Relaxed surfaces of MoNb4Ge5Sb5 (P4/n)

Miller indices refer to the conventional cell with roughly a = 8.3 Å, c = 8.2 Å. A slab's termination, or an adsorbate's site, needn't be the most stable one. Unless it was free, the lattice is the bulk crystal's, which may come from another functional.

A (001) slab (20 Ge, 4 Mo, 16 Nb and 20 Sb atoms), relaxed in r2SCAN:
60
Lattice="8.3388 0 0 0 8.3388 0 0 0 29.2983" pbc="T T F"
Sb 2.085 2.085 7.291
Sb 5.436 0.361 7.364
Sb 7.072 3.808 7.364
Sb 3.808 5.436 7.364
Sb 0.361 7.072 7.364
Nb 7.932 1.252 8.568
Nb 4.576 2.918 8.568
Nb 1.252 4.576 8.568
Nb 2.918 7.932 8.568
Mo 6.254 6.254 8.67
Ge 6.254 2.085 10.546
Ge 2.085 6.254 10.546
Ge 1.253 0.426 10.555
Ge 3.744 1.253 10.555
Ge 0.426 2.917 10.555
Ge 2.917 3.744 10.555
Ge 5.423 4.583 10.553
Ge 7.926 5.423 10.553
Ge 4.583 7.085 10.553
Ge 7.085 7.926 10.553
Nb 5.418 0.41 12.574
Mo 2.085 2.085 12.557
Nb 7.09 3.759 12.574
Nb 3.759 5.418 12.574
Nb 0.41 7.09 12.574
Sb 7.937 1.26 13.72
Sb 4.571 2.909 13.72
Sb 1.26 4.571 13.72
Sb 6.254 6.254 13.743
Sb 2.909 7.937 13.72
Sb 5.429 0.402 15.579
Sb 2.085 2.085 15.555
Sb 7.079 3.768 15.579
Sb 3.768 5.429 15.579
Sb 0.402 7.079 15.579
Nb 7.928 1.249 16.724
Nb 4.58 2.92 16.724
Nb 1.249 4.58 16.724
Mo 6.254 6.254 16.741
Nb 2.92 7.928 16.724
Ge 1.253 0.413 18.746
Ge 3.756 1.253 18.746
Ge 0.413 2.916 18.746
Ge 2.916 3.756 18.746
Ge 5.422 4.595 18.743
Ge 7.913 5.422 18.743
Ge 4.595 7.086 18.743
Ge 7.086 7.913 18.743
Ge 6.254 2.085 18.753
Ge 2.085 6.254 18.753
Mo 2.085 2.085 20.628
Nb 5.421 0.407 20.73
Nb 7.087 3.763 20.73
Nb 3.763 5.421 20.73
Nb 0.407 7.087 20.73
Sb 7.978 1.266 21.934
Sb 4.531 2.903 21.934
Sb 1.266 4.531 21.934
Sb 2.903 7.978 21.934
Sb 6.254 6.254 22.008

A (001) slab (10 Ge, 2 Mo, 8 Nb and 10 Sb atoms), relaxed in RPBE:
30
Lattice="8.4313 0 0 0 8.4313 0 0 0 21.1912" pbc="T T F"
Sb 2.108 2.108 7.327
Sb 5.495 0.359 7.38
Sb 7.152 3.856 7.38
Sb 3.856 5.495 7.38
Sb 0.359 7.152 7.38
Nb 8.011 1.266 8.575
Nb 4.636 2.949 8.575
Nb 1.266 4.636 8.575
Nb 2.949 8.011 8.575
Mo 6.323 6.323 8.681
Ge 1.262 0.423 10.589
Ge 3.793 1.262 10.589
Ge 6.323 2.108 10.596
Ge 0.423 2.953 10.589
Ge 2.953 3.793 10.589
Ge 5.478 4.638 10.602
Ge 8.009 5.478 10.602
Ge 2.108 6.323 10.596
Ge 4.638 7.169 10.602
Ge 7.169 8.009 10.602
Mo 2.108 2.108 12.51
Nb 5.482 0.42 12.616
Nb 7.165 3.795 12.616
Nb 3.795 5.482 12.616
Nb 0.42 7.165 12.616
Sb 8.072 1.279 13.811
Sb 4.575 2.936 13.811
Sb 1.279 4.575 13.811
Sb 2.936 8.072 13.811
Sb 6.323 6.323 13.864

A (001) slab with H added as an adsorbate (10 Ge, 1 H, 2 Mo, 8 Nb and 10 Sb atoms), relaxed in RPBE with the first 20 atoms held:
31
Lattice="8.4313 0 0 0 8.4313 0 0 0 21.1912" pbc="T T F"
Sb 5.495 0.359 6.13
Sb 2.108 2.108 6.077
Sb 7.152 3.856 6.13
Sb 3.856 5.495 6.13
Sb 0.359 7.152 6.13
Nb 8.011 1.266 7.325
Nb 4.636 2.949 7.325
Nb 1.266 4.636 7.325
Nb 2.949 8.011 7.325
Mo 6.323 6.323 7.431
Ge 1.262 0.423 9.339
Ge 3.793 1.262 9.339
Ge 6.323 2.108 9.346
Ge 0.423 2.953 9.339
Ge 2.953 3.793 9.339
Ge 2.108 6.323 9.346
Ge 5.478 4.638 9.352
Ge 8.009 5.478 9.352
Ge 4.638 7.169 9.352
Ge 7.169 8.009 9.352
Mo 2.098 2.142 11.265
Nb 7.166 3.786 11.344
Nb 5.513 0.432 11.368
Nb 3.801 5.448 11.38
Nb 0.391 7.153 11.37
Sb 2.938 8.071 12.474
Sb 8.092 1.284 12.587
Sb 4.579 2.922 12.595
Sb 1.269 4.58 12.586
Sb 6.311 6.314 12.624
H 2.909 8.158 14.195

A (001) slab with H added as an adsorbate (10 Ge, 1 H, 2 Mo, 8 Nb and 10 Sb atoms), relaxed in RPBE with the first 20 atoms held:
31
Lattice="8.4313 0 0 0 8.4313 0 0 0 21.1912" pbc="T T F"
Sb 5.495 0.359 6.13
Sb 2.108 2.108 6.077
Sb 7.152 3.856 6.13
Sb 3.856 5.495 6.13
Sb 0.359 7.152 6.13
Nb 8.011 1.266 7.325
Nb 4.636 2.949 7.325
Nb 1.266 4.636 7.325
Nb 2.949 8.011 7.325
Mo 6.323 6.323 7.431
Ge 1.262 0.423 9.339
Ge 3.793 1.262 9.339
Ge 6.323 2.108 9.346
Ge 0.423 2.953 9.339
Ge 2.953 3.793 9.339
Ge 2.108 6.323 9.346
Ge 5.478 4.638 9.352
Ge 8.009 5.478 9.352
Ge 4.638 7.169 9.352
Ge 7.169 8.009 9.352
Mo 2.108 2.108 11.26
Nb 5.45 0.427 11.37
Nb 7.197 3.789 11.37
Nb 3.789 5.45 11.37
Nb 0.427 7.197 11.37
Sb 8.054 1.283 12.61
Sb 4.593 2.933 12.61
Sb 1.283 4.593 12.61
Sb 6.323 6.323 12.572
Sb 2.933 8.054 12.61
H 2.108 2.108 12.992

A (001) slab with CH3 added as an adsorbate (1 C, 10 Ge, 3 H, 2 Mo, 8 Nb and 10 Sb atoms), relaxed in RPBE with the first 20 atoms held:
34
Lattice="8.4313 0 0 0 8.4313 0 0 0 21.1912" pbc="T T F"
Sb 5.495 0.359 6.13
Sb 2.108 2.108 6.077
Sb 7.152 3.856 6.13
Sb 3.856 5.495 6.13
Sb 0.359 7.152 6.13
Nb 8.011 1.266 7.325
Nb 4.636 2.949 7.325
Nb 1.266 4.636 7.325
Nb 2.949 8.011 7.325
Mo 6.323 6.323 7.431
Ge 1.262 0.423 9.339
Ge 3.793 1.262 9.339
Ge 6.323 2.108 9.346
Ge 0.423 2.953 9.339
Ge 2.953 3.793 9.339
Ge 2.108 6.323 9.346
Ge 5.478 4.638 9.352
Ge 8.009 5.478 9.352
Ge 4.638 7.169 9.352
Ge 7.169 8.009 9.352
Mo 2.096 2.137 11.266
Nb 7.165 3.788 11.344
Nb 5.507 0.433 11.366
Nb 3.799 5.456 11.375
Nb 0.394 7.155 11.367
Sb 2.936 8.076 12.503
Sb 8.076 1.286 12.588
Sb 4.58 2.938 12.596
Sb 1.267 4.574 12.587
Sb 6.315 6.319 12.634
C 2.918 8.141 14.705
H 3.472 0.597 15.03
H 1.877 8.187 15.044
H 3.402 7.229 15.07
